Relaxed crystal structures

Cs12SrHg11Sb12Se36 (Cm), relaxed in HSE06:
{"group": "Cm", "cell": {"a": 28.417, "b": 13.349, "c": 16.168, "beta": 124.35}, "sites": [["Cs", "2a", 0, 0, 0], ["Cs", "2a", 0.2076, 0, 0.6972], ["Cs", "2a", 0.4877, 0, 0.4741], ["Cs", "2a", 0.72, 0, 0.21], ["Cs", "4b", 0.202, 0.336, 0.6901], ["Cs", "4b", 0.2308, 0.169, 0.2192], ["Cs", "4b", 0.4511, 0.162, 0.965], ["Cs", "4b", 0.4532, 0.3418, 0.456], ["Sr", "2a", 0.4321, 0, 0.6699], ["Hg", "2a", 0.222, 0, 0.4031], ["Hg", "2a", 0.6994, 0, 0.9058], ["Hg", "2a", 0.951, 0, 0.2338], ["Hg", "4b", 0.2079, 0.3294, 0.4157], ["Hg", "4b", 0.2129, 0.1629, 0.915], ["Hg", "4b", 0.4573, 0.3319, 0.7587], ["Hg", "4b", 0.4664, 0.1705, 0.2575], ["Sb", "2a", 0.0855, 0, 0.8236], ["Sb", "2a", 0.3398, 0, 0.1044], ["Sb", "2a", 0.5895, 0, 0.315], ["Sb", "2a", 0.8288, 0, 0.5713], ["Sb", "4b", 0.0751, 0.3402, 0.8277], ["Sb", "4b", 0.0843, 0.1548, 0.3342], ["Sb", "4b", 0.3295, 0.1717, 0.6071], ["Sb", "4b", 0.3296, 0.3418, 0.069], ["Se", "2a", 0.0643, 0, 0.4173], ["Se", "2a", 0.1214, 0, 0.2451], ["Se", "2a", 0.2326, 0, 0.0382], ["Se", "2a", 0.3219, 0, 0.4422], ["Se", "2a", 0.3462, 0, 0.7247], ["Se", "2a", 0.4809, 0, 0.1741], ["Se", "2a", 0.542, 0, 0.8867], ["Se", "2a", 0.61, 0, 0.7286], ["Se", "2a", 0.726, 0, 0.5314], ["Se", "2a", 0.8106, 0, 0.9483], ["Se", "2a", 0.862, 0, 0.2347], ["Se", "2a", 0.9761, 0, 0.6831], ["Se", "4b", 0.0533, 0.212, 0.93], ["Se", "4b", 0.0594, 0.2885, 0.4318], ["Se", "4b", 0.1118, 0.1457, 0.7507], ["Se", "4b", 0.1134, 0.3513, 0.2406], ["Se", "4b", 0.2216, 0.1675, 0.5269], ["Se", "4b", 0.2268, 0.3362, 0.0294], ["Se", "4b", 0.3059, 0.2069, 0.9266], ["Se", "4b", 0.3124, 0.3492, 0.4523], ["Se", "4b", 0.3592, 0.3123, 0.7384], ["Se", "4b", 0.3662, 0.1493, 0.2266], ["Se", "4b", 0.4795, 0.1903, 0.6558], ["Se", "4b", 0.4809, 0.3392, 0.1689]]}

Cs12Hg11SnSb12Se36 (Cm), relaxed in HSEsol:
{"group": "Cm", "cell": {"a": 27.726, "b": 12.874, "c": 15.695, "beta": 124.32}, "sites": [["Cs", "2a", 0, 0, 0], ["Cs", "2a", 0.2419, 0, 0.7229], ["Cs", "2a", 0.4875, 0, 0.4909], ["Cs", "2a", 0.749, 0, 0.2309], ["Cs", "4b", 0.2276, 0.3309, 0.6972], ["Cs", "4b", 0.2308, 0.1676, 0.2062], ["Cs", "4b", 0.4781, 0.1675, 0.9839], ["Cs", "4b", 0.4875, 0.3303, 0.4921], ["Hg", "2a", 0.2337, 0, 0.4318], ["Hg", "2a", 0.4789, 0, 0.7741], ["Hg", "2a", 0.9875, 0, 0.2957], ["Hg", "4b", 0.2354, 0.3318, 0.4178], ["Hg", "4b", 0.2391, 0.1691, 0.9251], ["Hg", "4b", 0.4826, 0.1699, 0.2696], ["Hg", "4b", 0.4853, 0.3362, 0.7804], ["Sn", "2a", 0.7347, 0, 0.8959], ["Sb", "2a", 0.1113, 0, 0.8402], ["Sb", "2a", 0.3616, 0, 0.1213], ["Sb", "2a", 0.6077, 0, 0.352], ["Sb", "2a", 0.8599, 0, 0.6125], ["Sb", "4b", 0.1057, 0.3388, 0.8563], ["Sb", "4b", 0.1111, 0.1679, 0.35], ["Sb", "4b", 0.3587, 0.1644, 0.5974], ["Sb", "4b", 0.3618, 0.3444, 0.0997], ["Se", "2a", 0.0018, 0, 0.6891], ["Se", "2a", 0.0903, 0, 0.4608], ["Se", "2a", 0.133, 0, 0.2595], ["Se", "2a", 0.2505, 0, 0.0431], ["Se", "2a", 0.3396, 0, 0.4671], ["Se", "2a", 0.3816, 0, 0.7524], ["Se", "2a", 0.5012, 0, 0.1867], ["Se", "2a", 0.5872, 0, 0.9497], ["Se", "2a", 0.6219, 0, 0.7471], ["Se", "2a", 0.7488, 0, 0.536], ["Se", "2a", 0.8681, 0, 0.997], ["Se", "2a", 0.8855, 0, 0.2576], ["Se", "4b", 0.0018, 0.1629, 0.1929], ["Se", "4b", 0.0834, 0.1926, 0.957], ["Se", "4b", 0.0868, 0.3471, 0.4466], ["Se", "4b", 0.1329, 0.3179, 0.2523], ["Se", "4b", 0.1347, 0.1538, 0.7594], ["Se", "4b", 0.2477, 0.3522, 0.0304], ["Se", "4b", 0.2505, 0.1674, 0.5468], ["Se", "4b", 0.3364, 0.2071, 0.9469], ["Se", "4b", 0.3369, 0.3039, 0.4496], ["Se", "4b", 0.3816, 0.3493, 0.7418], ["Se", "4b", 0.3838, 0.1499, 0.2492], ["Se", "4b", 0.4978, 0.167, 0.6898]]}

Cs12Hg12InSb11Se36 (Cm), relaxed in HSEsol:
{"group": "Cm", "cell": {"a": 27.62, "b": 12.769, "c": 15.693, "beta": 124.45}, "sites": [["Cs", "2a", 0, 0, 0], ["Cs", "2a", 0.2459, 0, 0.7603], ["Cs", "2a", 0.4945, 0, 0.4923], ["Cs", "2a", 0.7421, 0, 0.2569], ["Cs", "4b", 0.2384, 0.3327, 0.7537], ["Cs", "4b", 0.2474, 0.1655, 0.2634], ["Cs", "4b", 0.4863, 0.1677, 0.9837], ["Cs", "4b", 0.4955, 0.3315, 0.4937], ["Hg", "2a", 0.2501, 0, 0.0503], ["Hg", "2a", 0.4929, 0, 0.2023], ["Hg", "2a", 0.7423, 0, 0.5511], ["Hg", "2a", 0.9963, 0, 0.6903], ["Hg", "4b", 0.2433, 0.3385, 0.05], ["Hg", "4b", 0.2477, 0.1688, 0.5524], ["Hg", "4b", 0.4955, 0.1705, 0.709], ["Hg", "4b", 0.4985, 0.3365, 0.2056], ["In", "2a", 0.8829, 0, 0.1514], ["Sb", "2a", 0.1248, 0, 0.3839], ["Sb", "2a", 0.3728, 0, 0.625], ["Sb", "2a", 0.6191, 0, 0.863], ["Sb", "4b", 0.1199, 0.3345, 0.3678], ["Sb", "4b", 0.1218, 0.1628, 0.8821], ["Sb", "4b", 0.3704, 0.1722, 0.1315], ["Sb", "4b", 0.3702, 0.3376, 0.6335], ["Se", "2a", 0.099, 0, 0.7306], ["Se", "2a", 0.1425, 0, 0.0156], ["Se", "2a", 0.2357, 0, 0.4365], ["Se", "2a", 0.3476, 0, 0.2269], ["Se", "2a", 0.3908, 0, 0.0277], ["Se", "2a", 0.4806, 0, 0.7959], ["Se", "2a", 0.596, 0, 0.2349], ["Se", "2a", 0.6427, 0, 0.5267], ["Se", "2a", 0.729, 0, 0.9266], ["Se", "2a", 0.8473, 0, 0.7211], ["Se", "2a", 0.8932, 0, 0.5228], ["Se", "2a", 0.9941, 0, 0.3114], ["Se", "4b", 0.0954, 0.1888, 0.223], ["Se", "4b", 0.0955, 0.3449, 0.7322], ["Se", "4b", 0.1418, 0.1518, 0.5142], ["Se", "4b", 0.1437, 0.3112, 0.0267], ["Se", "4b", 0.2297, 0.1675, 0.9304], ["Se", "4b", 0.2297, 0.335, 0.4286], ["Se", "4b", 0.3451, 0.1887, 0.7281], ["Se", "4b", 0.3463, 0.3426, 0.2208], ["Se", "4b", 0.3901, 0.3472, 0.0372], ["Se", "4b", 0.3921, 0.1521, 0.5308], ["Se", "4b", 0.4792, 0.1686, 0.2924], ["Se", "4b", 0.48, 0.3384, 0.792]]}
